Crystal record: BaSr3Rh2H10 (Pmm2)

This crystal was modelled from Sr2IrH5 (I4mm; itself a constructed crystal) by replacing Ir by Rh, then replacing 25% of the Sr by Ba in an ordered pattern.

We optimised the atoms and lattice with plane-wave HSE06 in VASP, keeping the symmetry. For comparison we relaxed it with r2SCAN (VASP).

Computing times, on virtual CPUs of a shared Intel Xeon server
Method | k-points | One run
HSE06 (VASP) | 3×3×2 | 4 min on 16 CPUs
r2SCAN (VASP) | 5×5×3 | 5.3 min on 1 CPU
mTASK (VASP) | 5×5×3 | 26 min on 1 CPU
RPA@r2SCAN (VASP) | n/a | 3 h on 16 CPUs
One run is the wall time to compute the 16-atom cell from scratch, at fixed geometry with those k-points, plus any analysis of its bands, orbitals and charges, which differs between methods. Semilocal runs correct the energies, forces and stresses of HSE06 (VASP) for a coarse k-mesh, and a single run's time leaves them out. The RPA's time for a cell covers about twenty starts of its program, on the primitive cell and several k-meshes, which count as one run.

The HSE06 k-mesh is coarse, which can put its gap about 0.05 eV off.

Property | Method and value
Band gap (eV) | HSE06 gives 1.01, r2SCAN gives 0.58
Formation energy (eV/atom) | HSE06 gives −0.667, r2SCAN gives −0.654
Volume per atom (Å³) | HSE06 gives 14.37, r2SCAN gives 14.40
Harmonic-mean electron mass (m_e) | r2SCAN gives 1.055

In HSE06 the gap is indirect; the conduction edge is mainly Rh d. mTASK in the program VASP disagrees on the band gap, giving 1.51 eV. PBEsol in the program GPAW disagrees on the harmonic-mean electron mass, giving 0.611 m_e.

At 0 K, the machine-learned potential PET-OMat-S finds no imaginary vibration in a supercell of 64 atoms. Its HSE06 energy of mixing from Sr2RhH5 and Ba2RhH5 in the I4mm structure is +8 meV/atom. The RPA's numerical error is about 5 meV per atom in a crystal with a clear gap and 15 in one without, or at times three times that, so it doesn't resolve smaller differences. In RPA@r2SCAN (VASP), at the HSE06 geometry, this crystal's formation energy from the elements is −0.574 eV/atom, and its energy of mixing from Sr2RhH5 and Ba2RhH5 in the I4mm structure is 10.2 meV/atom.

data_BaSr3Rh2H10
_symmetry_space_group_name_H-M 'Pmm2'
_symmetry_Int_Tables_number 25
_cell_length_a 5.358
_cell_length_b 5.464
_cell_length_c 7.852
_cell_angle_alpha 90
_cell_angle_beta 90
_cell_angle_gamma 90
loop_
_atom_site_label
_atom_site_fract_x
_atom_site_fract_y
_atom_site_fract_z
H1 0 0 0.0197
H2 0.5 0.5 0.5089
H3 0.2222 0.2149 0.2654
H4 0.2833 0.2796 0.7495
Ba1 0 0.5 0.0045
Sr1 0.5 0 0.5039
Sr2 0.5 0 0.0029
Sr3 0 0.5 0.5015
Rh1 0 0 0.2512
Rh2 0.5 0.5 0.7362